Relaxed point defects in SrYScO4 (Pnma)

Each is one defect in a periodic cell, named by the atoms that it adds and removes. Nearby atoms may have rearranged, and its site needn't be the most stable one. Unless it was free, the lattice is the bulk crystal's, which may come from another functional.

One interstitial Na atom (NaO48Sc12Sr12Y12, charge +1), relaxed in r2SCAN:
85
Lattice="9.7787 0 0 0 9.8994 0 0 0 11.6748" pbc="T T T"
O 1.211 2.483 0.125
O 1.21 5.768 0.125
O 1.28 9.074 0.055
Sc 9.166 9.071 0.787
O 4.185 2.49 0.922
O 4.184 5.761 0.922
O 4.169 9.075 0.943
Sc 9.13 2.478 1.242
Sc 9.13 5.769 1.241
Y 5.72 0.824 1.311
Y 5.744 4.125 1.295
Y 5.719 7.425 1.311
Sr 2.437 0.833 1.73
Sr 2.455 4.125 1.733
Sr 2.436 7.417 1.731
O 7.128 9.074 1.838
O 7.129 2.462 2.003
O 7.129 5.788 2.002
O 0.021 0.854 2.34
O 0.018 7.399 2.337
O 9.705 4.125 2.401
Na 8.811 9.078 3.059
O 4.818 0.831 3.43
O 4.826 4.126 3.409
O 4.818 7.42 3.43
O 2.227 2.495 3.828
O 2.226 5.756 3.829
O 2.198 9.076 3.843
Sr 7.345 4.126 4.046
Sr 7.189 0.929 4.253
Sr 7.191 7.323 4.251
Y 0.821 4.125 4.507
Y 0.91 0.868 4.587
Sc 4.196 2.501 4.589
Sc 4.196 5.75 4.589
Y 0.909 7.385 4.586
Sc 4.193 9.075 4.588
O 9.065 2.461 4.896
O 9.066 5.79 4.895
O 9.098 9.075 5.017
O 6.065 2.496 5.673
O 6.066 5.755 5.672
O 6.044 9.075 5.66
O 3.687 0.835 6.01
O 3.714 4.126 6.005
O 3.687 7.416 6.01
O 0.719 4.125 6.726
O 0.74 0.849 6.78
O 0.739 7.4 6.779
Sc 5.537 0.832 7.125
Y 8.956 2.487 7.134
Sc 5.585 4.126 7.092
Y 8.956 5.763 7.134
Sc 5.537 7.419 7.124
Y 8.982 9.075 7.192
Sr 2.468 2.5 7.587
Sr 2.469 5.751 7.587
Sr 2.472 9.075 7.583
O 7.558 0.827 7.813
O 7.573 4.125 7.843
O 7.558 7.423 7.813
O 4.991 2.479 8.267
O 4.991 5.772 8.266
O 4.986 9.075 8.284
O 0.114 2.497 9.201
O 0.115 5.753 9.2
O 0.149 9.075 9.211
O 2.711 0.84 9.612
O 2.711 7.411 9.612
O 2.697 4.125 9.656
Sr 7.253 9.075 9.83
Sr 7.359 2.482 9.915
Sr 7.358 5.769 9.914
Sc 0.746 0.878 10.309
Sc 0.747 7.371 10.308
Y 4.076 2.48 10.367
Sc 0.706 4.125 10.423
Y 4.076 5.77 10.366
Y 4.025 9.075 10.404
O 5.603 0.82 10.75
O 5.624 4.125 10.745
O 5.603 7.43 10.75
O 8.64 0.81 11.371
O 8.64 7.44 11.369
O 8.612 4.126 11.48
